Relaxed structures: Cmcm Al2TiO5(010) on Amm2 BaTiO3(010)

2 cells of Al2TiO5(010) on 3 of BaTiO3(010), with [100] along [10-1]; the film is strained by +1.4% and −3.5% in the plane and +1.3% along its normal. The learned potential PET-MAD placed the film on the substrate, for up to three pairs of terminations. DFT then relaxed up to 6 Å on each side of the interface, with the rest of the substrate held and the rest of the film rigid, and the same atoms of each slab alone.

The strained slab of Cmcm Al2TiO5(010) alone (32 Al, 80 O and 16 Ti atoms), relaxed in r2SCAN+rVV10:
128
Lattice="3.9716 5.6833 0 -7.9432 5.6833 0 0 0 32" pbc="T T F"
O 2.084 3.168 6.932
O -5.78 4.514 6.933
O -0.124 0.486 6.989
O -3.573 7.197 6.99
Al -4.634 3.699 7.956
Al 0.937 3.985 7.953
Ti -6.913 5.333 8.012
Ti -4.728 8.034 8.013
Al -1.277 1.306 8.065
Al -2.421 6.377 8.068
O -0.458 2.937 8.187
O -3.24 4.747 8.19
O 1.455 5.651 8.201
O -1.184 7.717 8.207
O -2.686 2.305 8.873
O -1.012 5.378 8.873
O -5.821 6.683 9.009
O -3.835 9.525 9.007
O -0.38 0.662 9.553
O 1.656 3.464 9.551
Ti -1.847 3.841 9.595
O -5.354 4.22 9.554
Ti 0.139 6.682 9.604
O -3.318 7.02 9.556
Al 0.673 2.05 10.025
Al 2.643 4.879 10.021
Al -4.368 5.63 10.026
Al -2.364 8.483 10.021
O -0.74 3.082 10.855
O -2.955 4.598 10.856
O 1.204 5.865 10.86
O -0.926 7.499 10.861
O 1.078 1.749 11.741
O 3.076 4.608 11.739
O -4.772 5.932 11.742
O -2.799 8.756 11.739
Al -0.294 2.73 12.606
Al -3.4 4.949 12.606
Al 1.692 5.572 12.606
Al -1.414 7.791 12.606
Ti -5.818 6.683 13.029
Ti -3.833 9.524 13.029
O -1.393 1.384 13.091
O -4.284 3.453 13.092
O 0.592 4.226 13.091
O -2.299 6.294 13.092
O -1.846 3.839 13.515
O 0.14 6.681 13.515
O -6.813 5.263 13.818
O -4.827 8.104 13.818
O 0.68 2.031 14.245
O 2.666 4.873 14.245
O -4.374 5.649 14.244
O -2.388 8.49 14.244
Ti -2.839 2.417 14.305
Ti -0.854 5.259 14.305
Al -0.42 0.687 14.727
Al 1.566 3.528 14.727
Al -5.257 4.152 14.729
Al -3.271 6.993 14.729
O -1.771 1.686 15.612
O -3.906 3.156 15.611
O 0.215 4.527 15.612
O -1.92 5.997 15.611
O 0.063 0.313 16.445
O 2.049 3.154 16.445
O -5.742 4.524 16.446
O -3.757 7.365 16.446
Al -1.287 1.31 17.329
Al -4.393 3.528 17.328
Al 0.699 4.151 17.329
Al -2.407 6.37 17.328
O -0.401 2.805 17.814
O -3.291 4.873 17.814
Ti -6.811 5.262 17.751
O 1.585 5.647 17.814
O -1.306 7.715 17.814
Ti -4.825 8.104 17.751
O -2.839 2.418 18.238
O -0.853 5.26 18.238
O -5.82 6.684 18.54
O -3.834 9.525 18.54
O -0.313 0.611 18.968
O 1.673 3.452 18.968
Ti -1.847 3.838 19.027
O -5.367 4.228 18.966
Ti 0.139 6.68 19.027
O -3.381 7.069 18.966
Al 0.573 2.107 19.45
Al 2.559 4.949 19.45
Al -4.264 5.572 19.451
Al -2.278 8.414 19.451
O -0.807 3.08 20.307
O -2.885 4.598 20.308
O 1.178 5.921 20.307
O -0.9 7.44 20.308
O 1.04 1.784 21.198
O 3.026 4.626 21.198
O -4.73 5.893 21.202
O -2.744 8.735 21.202
Al -0.396 2.797 22.028
Al -3.296 4.879 22.03
Al 1.59 5.639 22.028
Al -1.31 7.721 22.03
O -1.344 1.345 22.481
O -4.337 3.492 22.49
O 0.642 4.187 22.481
O -2.351 6.334 22.49
Ti -5.818 6.683 22.45
Ti -3.833 9.524 22.45
O -1.845 3.84 23.03
O 0.141 6.682 23.03
O -6.818 5.267 23.228
O -4.832 8.108 23.228
O 0.764 1.968 23.852
O 2.75 4.809 23.852
O -4.467 5.72 23.866
O -2.482 8.561 23.866
Al -0.516 0.749 24.016
Ti -2.839 2.418 24.029
Al 1.47 3.59 24.016
Al -5.159 4.087 24.027
Ti -0.853 5.26 24.029
Al -3.173 6.929 24.027
O -1.686 1.577 25.056
O -3.986 3.261 25.064
O 0.3 4.419 25.056
O -2 6.103 25.064
